Relaxed crystal structures

K3Au2In5 (Ibam), relaxed in r2SCAN:
{"group": "Ibam", "cell": {"a": 12.195, "b": 14.186, "c": 7.012}, "sites": [["K", "4a", 0, 0, 0.25], ["K", "8j", 0.2458, 0.3697, 0], ["Au", "8j", 0.1391, 0.1573, 0], ["In", "4b", 0.5, 0, 0.25], ["In", "8g", 0, 0.2543, 0.25], ["In", "8j", 0.1435, 0.6193, 0]]}

AuIn2 (Fm-3m), relaxed in MS2:
{"group": "Fm-3m", "cell": {"a": 6.538}, "sites": [["Au", "4a", 0, 0, 0], ["In", "8c", 0.25, 0.25, 0.25]]}

Au3In7 (Im-3m), relaxed in r2SCAN:
{"group": "Im-3m", "cell": {"a": 9.823}, "sites": [["Au", "12e", 0.3324, 0, 0], ["In", "12d", 0.25, 0, 0.5], ["In", "16f", 0.1667, 0.1667, 0.1667]]}

Au3Cd3In4 (Im-3m), no spin, relaxed in r2SCAN:
{"group": "Im-3m", "cell": {"a": 9.672}, "sites": [["Au", "12e", 0.344, 0, 0], ["Cd", "12d", 0.25, 0, 0.5], ["In", "16f", 0.1654, 0.1654, 0.1654]]}

KAu4In6 (P-6m2), relaxed in r2SCAN:
{"group": "P-6m2", "cell": {"a": 8.119, "c": 4.486}, "sites": [["K", "1a", 0, 0, 0], ["Au", "3k", 0.7965, 0.2035, 0.5], ["Au", "1c", "1/3", "2/3", 0], ["In", "3j", 0.5349, 0.4651, 0], ["In", "3k", 0.1961, 0.8039, 0.5]]}

AuIn (Fm-3m), relaxed in r2SCAN:
{"group": "Fm-3m", "cell": {"a": 5.677}, "sites": [["Au", "4a", 0, 0, 0], ["In", "4b", 0.5, 0.5, 0.5]]}

PtIn (P213), no spin, relaxed in r2SCAN:
{"group": "P2_13", "cell": {"a": 5.24}, "sites": [["Pt", "4a", 0.1518, 0.1518, 0.1518], ["In", "4a", 0.8418, 0.8418, 0.8418]]}
